Relaxed structures from a DFT study of an adlayer of Me-amd on Ru/Si-terminated CsCl-type RuSi(110)

They can include metastable forms and reference structures, such as a clean host or a free molecule. Learned potentials proposed many of the starting structures, and made any amorphous part.

A slab (C28H63N14Ru56Si56), relaxed in rev-vdW-DF2 with the first 56 atoms held:
217
Lattice="14.3579 0 0 -4.786 11.8446 0 0 0 25" pbc="T T F"
Si 3.59 0 6
Si 10.768 0 6
Ru 1.196 0.846 6
Ru 8.375 0.846 6
Si 5.982 1.692 6
Si 13.161 1.692 6
Ru 3.59 2.538 6
Ru 10.768 2.538 6
Si 1.196 3.384 6
Si 8.375 3.384 6
Ru -1.196 4.23 6
Ru 5.982 4.23 6
Si 3.59 5.076 6
Si 10.768 5.076 6
Ru 1.196 5.922 6
Ru 8.375 5.922 6
Si -1.196 6.768 6
Si 5.982 6.768 6
Ru 3.59 7.614 6
Ru 10.768 7.614 6
Si 1.197 8.46 6
Si 8.375 8.46 6
Ru -1.196 9.306 6
Ru 5.982 9.306 6
Si -3.59 10.152 6
Si 3.59 10.152 6
Ru 1.197 10.999 6
Ru 8.375 10.999 6
Si 0 0 8.072
Si 7.179 0 8.072
Ru 4.786 0.846 8.072
Ru 11.965 0.846 8.072
Si 2.393 1.692 8.072
Si 9.572 1.692 8.072
Ru 0 2.538 8.072
Ru 7.179 2.538 8.072
Si 4.786 3.384 8.072
Si 11.965 3.384 8.072
Ru 2.393 4.23 8.072
Ru 9.572 4.23 8.072
Si 0 5.076 8.072
Si 7.179 5.076 8.072
Ru -2.393 5.922 8.072
Ru 4.786 5.922 8.072
Si 2.393 6.768 8.072
Si 9.572 6.768 8.072
Ru 0 7.614 8.072
Ru 7.179 7.614 8.072
Si -2.393 8.46 8.072
Si 4.786 8.46 8.072
Ru 2.393 9.306 8.072
Ru 9.572 9.306 8.072
Si 0 10.152 8.072
Si 7.179 10.152 8.072
Ru -2.393 10.999 8.072
Ru 4.786 10.999 8.072
Ru 8.38 0.854 10.005
Ru 1.202 10.967 10.025
Ru 1.23 0.783 10.079
Ru 3.569 2.552 10.086
Ru 10.793 2.567 10.06
Ru -1.139 4.287 10.051
Ru 5.954 4.276 10.108
Ru 10.746 7.557 10.089
Ru -1.234 9.281 10.081
Ru 6.018 9.26 10.088
Ru 8.315 11.061 10.087
Si 10.744 0.075 10.195
Si 5.984 1.652 10.171
Si 13.131 1.746 10.176
Si 8.408 3.331 10.224
Si 1.228 3.405 10.164
Si 10.789 5.028 10.222
Ru 1.24 5.948 10.174
Ru 8.381 5.874 10.165
Si -1.206 6.791 10.209
Si 5.961 6.757 10.248
Ru 3.594 7.643 10.16
Si 8.366 8.431 10.157
Si -3.572 10.113 10.158
Si 3.564 10.212 10.199
Si -1.169 11.791 10.192
Si 3.621 5.067 10.315
Si 1.168 8.524 10.287
Ru 9.521 9.314 12.04
Si 14.318 0.007 12.066
Ru 4.782 0.781 12.114
Si 2.428 1.661 12.124
Ru 0.028 2.545 12.053
Ru 7.141 2.469 12.103
Si 7.135 10.172 12.144
Ru 4.819 11.061 12.101
Si -0.038 5.04 12.17
Si 7.169 4.992 12.152
Ru 11.969 5.858 12.153
Si 9.581 6.746 12.156
Si 2.397 6.756 12.173
Ru 7.174 7.605 12.242
Si 4.787 8.561 12.16
Ru -2.492 10.982 12.245
Ru 12.004 0.932 12.264
Ru 9.58 4.11 12.347
Ru 2.409 4.158 12.3
Ru 4.827 6 12.336
Ru -0.031 7.692 12.284
Ru 2.402 9.432 12.265
Si 4.79 3.333 12.549
Si -2.38 8.525 12.5
Si 7.121 0.024 12.787
Si 9.558 1.639 12.8
Si 12.001 3.367 12.816
Si -0.082 10.174 12.818
H -2.342 6.58 14.294
H 3.058 7.433 14.341
N -2.802 8.572 14.332
N -3.004 10.854 14.327
N 12.444 0.846 14.391
H 6.839 3.158 14.441
N 4.766 3.251 14.411
N 2.478 3.506 14.439
N 0.102 7.67 14.437
N 7.075 7.655 14.374
H 8.75 8.887 14.381
N 2.683 9.456 14.385
N 9.275 4.037 14.516
H 8.641 6.01 14.525
H 0.574 0.714 14.595
H 0.392 3.477 14.553
H -0.28 5.637 14.594
N 5.13 6.362 14.559
H 8.769 10.917 14.592
N 2.312 11.689 14.641
N 9.597 1.754 14.66
N 12.285 3.134 14.662
N -0.196 9.948 14.669
H 7.02 10.735 14.659
H 2.301 0.954 14.799
H 1.407 6.072 14.804
H 5.058 11.547 14.821
H 4.24 0.126 14.887
C 1.486 0.248 15.004
H 5.814 1.391 15.034
C 6.024 3.6 15.038
H 6.167 4.681 14.978
H 3.291 5.501 15.021
C 0.381 6.39 15.042
C -2.813 7.301 14.996
C 3.089 8.258 15.046
C -3.118 9.709 14.974
C 7.85 11.384 14.975
C 3.597 3.198 15.076
H 11.595 5.014 15.098
C 6.148 7.041 15.107
C 8.114 8.362 15.105
C 12.561 1.909 15.159
C 1.255 3.402 15.225
C 8.846 5.216 15.242
H 10.529 6.948 15.197
C -0.039 8.728 15.215
C 2.614 10.502 15.177
C 9.39 2.944 15.252
H 4.126 8.355 15.399
C 9.787 0.58 15.487
C 6.723 0.96 15.461
H 7.505 1.713 15.454
C 4.182 5.852 15.541
C -0.445 11.084 15.531
C 12.14 4.223 15.608
H 8.765 7.684 15.681
H 1.175 2.458 15.777
H 7.925 5.04 15.82
H 7.703 9.093 15.819
H -2.227 7.269 15.928
H 2.446 8.001 15.902
H 1.201 4.212 15.977
H -1.255 4.623 15.963
H 9.608 5.561 15.964
H 1.375 0.142 16.097
H 10.707 0.625 16.084
H 6.112 3.269 16.083
H 4.597 5.022 16.128
H 0.244 6.356 16.135
H -1.36 10.982 16.126
H 7.873 11.38 16.077
H 8.959 0.448 16.185
H 0.377 11.258 16.234
H 3.884 6.596 16.294
C -3.58 9.637 16.416
H 6.507 0.693 16.505
C 3.573 2.782 16.53
H 11.559 3.93 16.494
C 12.999 1.821 16.612
C 6.259 7.087 16.628
H 9.867 10.232 16.567
H 2.952 1.883 16.663
C -0.059 8.595 16.73
H 10.555 8.607 16.71
C 2.924 10.342 16.653
H 13.718 1.01 16.766
C 9.244 3 16.762
H 3.966 10 16.77
H 4.575 2.548 16.903
H -0.882 2.753 16.931
H 7.27 7.329 16.965
H 8.19 2.87 17.06
H 5.985 6.122 17.075
H 5.578 7.843 17.056
H 0.79 8.006 17.099
H -0.969 8.079 17.072
H 2.294 9.581 17.127
H -2.817 10.022 17.111
H 9.819 2.205 17.249
H 3.138 3.57 17.166
H 9.572 3.961 17.172
H -0.031 9.568 17.227
H 2.815 11.269 17.222
H 12.147 1.643 17.29

A slab (C28H63N14Ru56Si56), relaxed in rev-vdW-DF2 with the first 56 atoms held:
217
Lattice="14.3579 0 0 -4.786 11.8446 0 0 0 25" pbc="T T F"
Si 3.59 0 6
Si 10.768 0 6
Ru 1.196 0.846 6
Ru 8.375 0.846 6
Si 5.982 1.692 6
Si 13.161 1.692 6
Ru 3.59 2.538 6
Ru 10.768 2.538 6
Si 1.196 3.384 6
Si 8.375 3.384 6
Ru -1.196 4.23 6
Ru 5.982 4.23 6
Si 3.59 5.076 6
Si 10.768 5.076 6
Ru 1.196 5.922 6
Ru 8.375 5.922 6
Si -1.196 6.768 6
Si 5.982 6.768 6
Ru 3.59 7.614 6
Ru 10.768 7.614 6
Si 1.197 8.46 6
Si 8.375 8.46 6
Ru -1.196 9.306 6
Ru 5.982 9.306 6
Si -3.59 10.152 6
Si 3.59 10.152 6
Ru 1.197 10.999 6
Ru 8.375 10.999 6
Si 0 0 8.072
Si 7.179 0 8.072
Ru 4.786 0.846 8.072
Ru 11.965 0.846 8.072
Si 2.393 1.692 8.072
Si 9.572 1.692 8.072
Ru 0 2.538 8.072
Ru 7.179 2.538 8.072
Si 4.786 3.384 8.072
Si 11.965 3.384 8.072
Ru 2.393 4.23 8.072
Ru 9.572 4.23 8.072
Si 0 5.076 8.072
Si 7.179 5.076 8.072
Ru -2.393 5.922 8.072
Ru 4.786 5.922 8.072
Si 2.393 6.768 8.072
Si 9.572 6.768 8.072
Ru 0 7.614 8.072
Ru 7.179 7.614 8.072
Si -2.393 8.46 8.072
Si 4.786 8.46 8.072
Ru 2.393 9.306 8.072
Ru 9.572 9.306 8.072
Si 0 10.152 8.072
Si 7.179 10.152 8.072
Ru -2.393 10.999 8.072
Ru 4.786 10.999 8.072
Ru 8.385 0.858 10.005
Ru 1.206 10.972 10.024
Ru 1.232 0.777 10.09
Ru 3.567 2.547 10.085
Ru 10.803 2.569 10.064
Ru -1.14 4.293 10.056
Ru 5.946 4.277 10.11
Ru 10.734 7.561 10.065
Ru -1.225 9.28 10.076
Ru 6.016 9.26 10.09
Ru 8.318 11.053 10.082
Si 10.746 0.069 10.19
Si 5.983 1.65 10.173
Si 13.139 1.743 10.165
Si 8.406 3.333 10.212
Si 1.233 3.409 10.168
Si 10.794 5.037 10.213
Ru 1.239 5.95 10.186
Ru 8.375 5.874 10.156
Si -1.205 6.803 10.218
Si 5.959 6.758 10.246
Ru 3.586 7.648 10.165
Si 8.367 8.434 10.154
Si -3.561 10.103 10.165
Si 3.562 10.215 10.204
Si -1.167 11.781 10.202
Si 3.618 5.067 10.321
Si 1.165 8.529 10.312
Ru 0.028 2.553 12.049
Ru 9.53 9.305 12.044
Ru 4.781 0.781 12.122
Si 2.436 1.647 12.124
Ru 7.144 2.477 12.099
Si 7.17 5.002 12.146
Ru 11.961 5.907 12.147
Si 9.593 6.761 12.14
Si 7.133 10.159 12.15
Ru 4.821 11.07 12.103
Si 9.546 11.843 12.057
Si -0.032 5.056 12.167
Si 2.391 6.762 12.189
Ru 7.181 7.601 12.237
Si 4.78 8.568 12.158
Ru 12.027 0.899 12.253
Ru 2.429 4.144 12.309
Ru 9.591 4.112 12.307
Ru 4.82 6.018 12.334
Ru -0.026 7.693 12.32
Ru 2.398 9.463 12.28
Ru -2.478 10.944 12.267
Si 4.806 3.335 12.548
Si -2.419 8.487 12.64
Si 11.978 3.338 12.687
Si 7.13 0.054 12.81
Si 9.55 1.646 12.79
Si -0.096 10.166 12.851
H 0.631 0.813 14.435
N 12.451 0.882 14.386
H 6.89 3.171 14.45
N 4.814 3.267 14.41
H 3.027 7.475 14.372
N 7.072 7.65 14.366
H 8.737 8.898 14.393
N 2.707 9.508 14.398
N -3.013 10.898 14.363
N 12.334 3.176 14.524
N 2.524 3.496 14.452
N 9.34 4.086 14.471
H 0.467 5.607 14.478
H 8.948 6.122 14.48
N 5.127 6.358 14.536
H 11.167 6.575 14.498
N 0.157 7.661 14.486
N -2.875 8.604 14.466
H 8.763 10.953 14.484
N 9.61 1.794 14.648
H 0.444 3.409 14.581
H -1.763 5.204 14.61
N -0.196 9.942 14.707
N 2.324 11.736 14.668
H 2.341 0.998 14.79
H 7.037 10.78 14.773
H 5.118 11.596 14.819
H 4.25 0.121 14.944
H 6.211 4.71 14.944
C 1.481 0.335 14.952
C 6.072 3.63 15.03
H 3.277 5.517 14.986
C 3.163 8.321 15.041
C 7.901 11.432 14.973
H 5.84 1.443 15.066
C 12.52 1.978 15.115
C 3.65 3.2 15.083
C 6.146 7.031 15.093
C 8.088 8.375 15.107
C -3.118 9.787 15.066
C 9.43 2.999 15.221
C 1.312 3.389 15.249
C 8.968 5.291 15.184
C 0.494 6.436 15.185
C -2.957 7.378 15.216
C 2.639 10.548 15.196
C 12.415 4.379 15.314
H 4.238 8.403 15.266
C -0.001 8.729 15.252
C 9.815 0.627 15.483
C 6.727 0.988 15.511
C 4.169 5.859 15.511
H 7.519 1.733 15.573
H 7.964 5.212 15.63
H 1.51 6.465 15.612
C -0.437 11.073 15.579
H -2.005 7.112 15.698
H 8.732 7.707 15.702
H 1.265 2.468 15.844
H 7.652 9.109 15.804
H 11.482 4.602 15.857
H 1.24 0.305 16.026
H 1.241 4.227 15.967
H -1.116 4.357 16.036
H 9.668 5.533 16.004
H -0.197 6.208 16.014
H 10.613 7.394 15.979
H 2.623 8.113 15.976
H 10.717 0.696 16.102
H 6.154 3.327 16.083
H 4.575 5.026 16.103
H 8.093 11.437 16.058
H 8.974 0.47 16.159
H -1.35 10.968 16.18
H 3.881 6.607 16.263
H 0.39 11.234 16.279
H 6.463 0.687 16.533
C 3.638 2.78 16.537
C -3.492 9.755 16.536
C 12.782 1.992 16.608
C 6.251 7.069 16.614
H 3.06 1.852 16.662
C 9.287 3.111 16.727
H 9.838 9.384 16.669
C 2.966 10.39 16.67
H -0.585 2.419 16.827
C 0.006 8.573 16.761
H 3.997 10.015 16.778
H 4.647 2.591 16.915
H 8.291 3.502 16.991
H 7.264 7.295 16.955
H 5.579 7.834 17.043
H -3.433 10.733 17.019
H 12.742 1.002 17.068
H 12.043 2.628 17.116
H 10.015 3.822 17.144
H 5.962 6.107 17.057
H -0.862 7.981 17.092
H 0.892 8.018 17.1
H -2.829 9.075 17.087
H 9.422 2.151 17.232
H 3.164 3.545 17.173
H 2.314 9.659 17.163
H 2.894 11.327 17.228
H -0.024 9.53 17.287

A slab (C28H63N14Ru56Si56), relaxed in rev-vdW-DF2 with the first 56 atoms held:
217
Lattice="14.3579 0 0 -4.786 11.8446 0 0 0 25" pbc="T T F"
Si 3.59 0 6
Si 10.768 0 6
Ru 1.196 0.846 6
Ru 8.375 0.846 6
Si 5.982 1.692 6
Si 13.161 1.692 6
Ru 3.59 2.538 6
Ru 10.768 2.538 6
Si 1.196 3.384 6
Si 8.375 3.384 6
Ru -1.196 4.23 6
Ru 5.982 4.23 6
Si 3.59 5.076 6
Si 10.768 5.076 6
Ru 1.196 5.922 6
Ru 8.375 5.922 6
Si -1.196 6.768 6
Si 5.982 6.768 6
Ru 3.59 7.614 6
Ru 10.768 7.614 6
Si 1.197 8.46 6
Si 8.375 8.46 6
Ru -1.196 9.306 6
Ru 5.982 9.306 6
Si -3.59 10.152 6
Si 3.59 10.152 6
Ru 1.197 10.999 6
Ru 8.375 10.999 6
Si 0 0 8.072
Si 7.179 0 8.072
Ru 4.786 0.846 8.072
Ru 11.965 0.846 8.072
Si 2.393 1.692 8.072
Si 9.572 1.692 8.072
Ru 0 2.538 8.072
Ru 7.179 2.538 8.072
Si 4.786 3.384 8.072
Si 11.965 3.384 8.072
Ru 2.393 4.23 8.072
Ru 9.572 4.23 8.072
Si 0 5.076 8.072
Si 7.179 5.076 8.072
Ru -2.393 5.922 8.072
Ru 4.786 5.922 8.072
Si 2.393 6.768 8.072
Si 9.572 6.768 8.072
Ru 0 7.614 8.072
Ru 7.179 7.614 8.072
Si -2.393 8.46 8.072
Si 4.786 8.46 8.072
Ru 2.393 9.306 8.072
Ru 9.572 9.306 8.072
Si 0 10.152 8.072
Si 7.179 10.152 8.072
Ru -2.393 10.999 8.072
Ru 4.786 10.999 8.072
Ru 5.986 4.228 10.039
Ru -1.163 4.278 10.048
Ru 10.766 7.589 10.02
Ru 1.233 0.775 10.091
Ru 8.453 0.824 10.1
Ru 3.542 2.54 10.061
Ru 10.763 2.574 10.114
Ru 8.399 5.85 10.084
Si 5.947 6.765 10.134
Ru 3.54 7.659 10.101
Si 8.379 8.418 10.097
Ru -1.185 9.314 10.063
Ru 5.964 9.351 10.064
Ru 1.249 10.996 10.068
Ru 8.332 11.067 10.077
Si 10.77 0.027 10.244
Si 5.971 1.668 10.2
Si 13.147 1.757 10.177
Si 1.226 3.409 10.182
Si 8.383 3.365 10.217
Si 3.607 5.047 10.219
Si 10.786 5.078 10.224
Ru 1.219 5.938 10.186
Si -1.216 6.821 10.222
Si -3.528 10.105 10.163
Si -1.154 11.795 10.244
Si 1.201 8.543 10.324
Si 3.589 10.17 10.328
Ru 7.175 7.587 12.004
Ru 9.545 9.266 12.003
Si 9.566 11.828 12.042
Si 2.458 1.686 12.14
Ru 7.124 2.485 12.117
Ru 0.04 2.573 12.068
Si 7.112 4.99 12.139
Si -0.058 5.062 12.149
Ru 4.79 5.937 12.109
Si 7.19 10.105 12.084
Ru 4.799 0.834 12.153
Ru 12.054 0.946 12.245
Si 9.541 1.697 12.174
Ru 11.958 5.924 12.158
Si 2.43 6.772 12.185
Ru 2.464 4.162 12.313
Ru 9.57 4.275 12.306
Ru -0.058 7.741 12.298
Ru -2.474 10.958 12.276
Ru 4.882 10.967 12.315
Ru 2.458 9.338 12.378
Si 9.539 6.792 12.53
Si 4.881 8.449 12.607
Si -2.481 8.47 12.72
Si 11.947 3.369 12.801
Si 4.853 3.46 12.814
Si -0.065 10.21 12.8
Si 2.285 11.793 12.849
N 9.027 6.831 14.34
H 9.173 8.894 14.289
N 12.614 0.848 14.352
N 9.182 4.543 14.425
N 0.05 7.724 14.437
N 5.358 8.439 14.424
N -2.928 10.939 14.395
H 0.803 0.909 14.503
H 0.32 3.598 14.459
N 2.394 3.877 14.488
H 7.498 10.649 14.536
N 5.228 10.739 14.493
H 10.196 0.953 14.575
H 8.428 2.637 14.587
H -0.495 5.732 14.627
H 4.889 6.415 14.578
N -2.754 8.645 14.586
N 2.599 9.357 14.618
N -0.185 10.01 14.642
H 9.188 11.085 14.558
N 12.203 3.105 14.663
N 4.697 3.769 14.675
H 1.243 6.027 14.662
H -2.508 6.628 14.65
H 2.941 7.291 14.689
N 2.337 11.662 14.717
H 2.523 1.028 14.842
H 6.674 1.807 14.764
H 6.722 4.151 14.824
H 4.443 0.212 14.877
H 6.583 6.755 14.892
C 8.708 8.121 14.925
H 7.637 8.334 14.906
C 8.198 11.403 14.907
C 1.637 0.392 15.002
C 8.94 5.684 15.045
C 0.274 6.419 15.003
C 12.615 1.905 15.139
H 11.472 4.973 15.086
C 5.57 7.145 15.055
C 5.471 9.594 15.113
C -3.018 9.846 15.137
H 10.065 2.808 15.194
C 9.087 3.3 15.157
C 1.144 3.579 15.182
C 3.477 3.789 15.245
C -0.077 8.793 15.202
C 10.069 0.125 15.268
C 2.553 10.472 15.324
C -2.695 7.434 15.377
C 2.788 8.125 15.38
C 6.898 1.017 15.494
C 5.863 4.028 15.497
C -0.359 11.153 15.506
C 12.007 4.185 15.615
H 1.164 2.586 15.65
H 9.147 0.294 15.824
H 10.734 7.201 15.907
H 10.893 0.156 15.991
H 0.933 4.301 15.99
H -1.408 4.598 16.009
H 1.927 7.881 16.011
H 9.087 8.238 15.951
H 8.175 11.37 16.008
H 1.426 0.352 16.084
H 7.762 1.329 16.1
H 5.741 4.953 16.08
H 0.26 6.376 16.106
H 5.365 7.156 16.137
H -1.884 7.42 16.112
H 3.651 8.167 16.052
H -1.295 11.134 16.072
H 6.036 0.954 16.177
H 6.092 3.214 16.204
H 8.706 3.402 16.184
H 0.438 11.224 16.248
H 11.388 3.875 16.476
C 8.629 5.731 16.529
C 13.013 1.833 16.601
C 5.9 9.51 16.569
C -3.441 9.909 16.597
C 3.347 3.661 16.747
C -0.137 8.752 16.718
H 6.86 8.98 16.657
H 9.894 10.303 16.683
H 13.778 1.072 16.781
H 7.849 5.015 16.812
H 8.287 6.723 16.84
C 2.751 10.499 16.833
H 2.82 2.728 17.005
H -0.948 2.792 16.95
H 6.013 10.492 17.033
H 9.53 5.48 17.115
H -0.052 7.749 17.143
H -3.42 8.919 17.064
H -1.082 9.186 17.067
H 3.731 10.929 17.081
H 12.139 1.592 17.233
H 4.318 3.648 17.249
H 2.751 4.489 17.164
H 5.17 8.947 17.169
H 0.656 9.366 17.155
H -2.795 10.568 17.195
H 2.704 9.508 17.29
H 2.011 11.141 17.328

A slab (C32H72N16Ru56Si56), relaxed in rev-vdW-DF2 with the first 56 atoms held:
232
Lattice="14.3579 0 0 -4.786 11.8446 0 0 0 25" pbc="T T F"
Si 3.59 0 6
Si 10.768 0 6
Ru 1.196 0.846 6
Ru 8.375 0.846 6
Si 5.982 1.692 6
Si 13.161 1.692 6
Ru 3.59 2.538 6
Ru 10.768 2.538 6
Si 1.196 3.384 6
Si 8.375 3.384 6
Ru -1.196 4.23 6
Ru 5.982 4.23 6
Si 3.59 5.076 6
Si 10.768 5.076 6
Ru 1.196 5.922 6
Ru 8.375 5.922 6
Si -1.196 6.768 6
Si 5.982 6.768 6
Ru 3.59 7.614 6
Ru 10.768 7.614 6
Si 1.197 8.46 6
Si 8.375 8.46 6
Ru -1.196 9.306 6
Ru 5.982 9.306 6
Si -3.59 10.152 6
Si 3.59 10.152 6
Ru 1.197 10.999 6
Ru 8.375 10.999 6
Si 0 0 8.072
Si 7.179 0 8.072
Ru 4.786 0.846 8.072
Ru 11.965 0.846 8.072
Si 2.393 1.692 8.072
Si 9.572 1.692 8.072
Ru 0 2.538 8.072
Ru 7.179 2.538 8.072
Si 4.786 3.384 8.072
Si 11.965 3.384 8.072
Ru 2.393 4.23 8.072
Ru 9.572 4.23 8.072
Si 0 5.076 8.072
Si 7.179 5.076 8.072
Ru -2.393 5.922 8.072
Ru 4.786 5.922 8.072
Si 2.393 6.768 8.072
Si 9.572 6.768 8.072
Ru 0 7.614 8.072
Ru 7.179 7.614 8.072
Si -2.393 8.46 8.072
Si 4.786 8.46 8.072
Ru 2.393 9.306 8.072
Ru 9.572 9.306 8.072
Si 0 10.152 8.072
Si 7.179 10.152 8.072
Ru -2.393 10.999 8.072
Ru 4.786 10.999 8.072
Ru 1.178 5.866 10.024
Ru 8.357 5.865 10.024
Ru 3.601 7.605 9.973
Ru 10.779 7.605 9.973
Ru 1.148 0.889 10.134
Ru 8.327 0.888 10.135
Ru 3.565 2.489 10.14
Ru 10.743 2.49 10.139
Ru -1.254 4.181 10.065
Ru 5.925 4.181 10.065
Ru -1.203 9.374 10.05
Ru 5.976 9.374 10.051
Si 1.139 3.428 10.222
Si 8.318 3.427 10.223
Si 3.559 5.128 10.207
Si 10.738 5.128 10.207
Si -1.189 6.794 10.168
Si 5.99 6.794 10.167
Si 1.254 8.425 10.154
Si 8.433 8.425 10.154
Si -3.558 10.1 10.232
Si 3.621 10.1 10.231
Ru 1.228 10.969 10.194
Ru 8.407 10.969 10.195
Si 5.938 1.699 10.262
Si 13.116 1.7 10.261
Si -1.213 11.813 10.279
Si 5.967 11.814 10.278
Ru 0.054 7.665 12.046
Ru 7.233 7.664 12.046
Si -0.039 0.148 12.126
Si 7.141 0.145 12.126
Si 2.369 1.696 12.146
Si 9.548 1.695 12.147
Si 4.807 3.511 12.125
Si 11.985 3.511 12.125
Ru -2.373 6.022 12.115
Ru 4.807 6.022 12.115
Ru 2.629 9.005 12.148
Ru 9.808 9.003 12.148
Ru 2.364 4.21 12.213
Ru 9.542 4.21 12.213
Ru 4.709 0.785 12.314
Ru 11.886 0.789 12.314
Ru -0.036 2.717 12.301
Ru 7.142 2.716 12.301
Ru -2.564 11.049 12.294
Ru 4.617 11.048 12.294
Si 0.188 10.124 12.449
Si 7.36 10.125 12.444
Si 0.182 5.349 12.687
Si 7.358 5.347 12.691
Si 2.423 6.656 12.824
Si 9.6 6.654 12.822
Si -2.045 8.611 12.826
Si 5.132 8.608 12.826
H 2.655 9.444 14.044
H 9.835 9.451 14.036
N 0.724 10.287 14.242
N 7.901 10.287 14.235
N 9.538 3.75 14.304
N 2.359 3.751 14.303
N 0.254 2.839 14.448
N 7.433 2.836 14.447
N -2.914 10.965 14.428
N 4.267 10.962 14.429
N 4.454 0.422 14.52
N 11.634 0.423 14.52
H 4.352 3.326 14.522
H 11.531 3.327 14.524
H 3.922 5.025 14.475
H 11.099 5.026 14.476
H 1.33 8.33 14.547
H 8.51 8.33 14.532
H 1.246 1.069 14.636
H 8.431 1.066 14.646
H -1.428 4.392 14.646
N 0.189 5.581 14.597
N 7.368 5.577 14.601
C 1.701 9.339 14.647
C 8.88 9.34 14.636
H 2.348 11.768 14.553
H 9.524 11.767 14.561
H 5.631 1.963 14.737
H 12.81 1.965 14.738
H 5.751 4.389 14.652
H -1.796 6.103 14.675
H 5.383 6.099 14.688
N -1.855 8.978 14.689
N 5.325 8.975 14.688
N 2.264 6.521 14.771
N 9.442 6.522 14.769
H 3.011 1.834 14.908
H 10.195 1.838 14.913
C 3.618 4.064 14.875
C 10.796 4.065 14.877
H -0.36 7.63 14.88
H 6.821 7.626 14.873
C 0.957 0.078 14.967
C 8.137 0.074 14.967
C 1.37 3.269 15.035
C 8.549 3.266 15.035
H 4.066 7.446 15.045
H 11.244 7.445 15.038
C -1.123 5.332 15.08
C 6.057 5.328 15.088
C 0.265 11.228 15.063
C 7.444 11.226 15.06
C -2.499 10.022 15.234
C 4.684 10.019 15.234
C 6.428 2.349 15.355
C -0.752 2.354 15.355
C 1.143 6.091 15.353
C 8.323 6.09 15.355
C 3.666 1.182 15.468
C 10.847 1.182 15.471
C -0.978 8.229 15.547
C 6.206 8.226 15.543
C 3.283 7.017 15.662
C 10.462 7.019 15.658
H 2.049 9.51 15.669
H 9.227 9.507 15.659
H -0.396 1.54 16
H 6.783 1.532 15.997
H -1.144 3.118 16.047
H 6.038 3.112 16.049
H 3.674 4.08 15.977
H 10.85 4.082 15.979
H 8.055 0.039 16.064
H 0.884 0.052 16.064
H 3.043 0.535 16.093
H 10.221 0.534 16.092
H -0.322 8.883 16.133
H 6.864 8.88 16.126
H 4.271 1.791 16.161
H 11.454 1.786 16.166
H -1.232 5.287 16.173
H 5.953 5.28 16.181
H 3.71 6.225 16.302
H 10.889 6.229 16.299
H -1.502 7.566 16.255
H 5.684 7.563 16.254
H 2.912 7.808 16.331
H 10.093 7.812 16.324
C 1.462 3.146 16.546
C 8.64 3.143 16.546
C 0.436 11.146 16.568
C 7.62 11.141 16.564
C -2.777 10.029 16.733
C 4.412 10.027 16.734
H 1.483 2.086 16.842
H 8.654 2.083 16.842
C 1.004 6.271 16.849
H 12.877 0.215 16.944
C 8.188 6.271 16.851
H -3.846 9.87 16.941
H 3.347 9.85 16.948
H 1.066 10.311 16.889
H 8.23 10.292 16.883
H 5.669 0.23 16.951
H 0.579 3.587 17.025
H 2.348 3.621 16.972
H 7.759 3.588 17.025
H 9.529 3.612 16.973
H 1.006 7.341 17.109
H 8.195 7.342 17.11
H -0.528 11.036 17.076
H 6.655 11.057 17.076
H -2.229 9.232 17.244
H 4.976 9.242 17.245
H -2.518 10.981 17.214
H 4.658 10.986 17.21
H 0.09 5.829 17.252
H 7.273 5.834 17.256
H 1.858 5.819 17.371
H 9.041 5.816 17.371
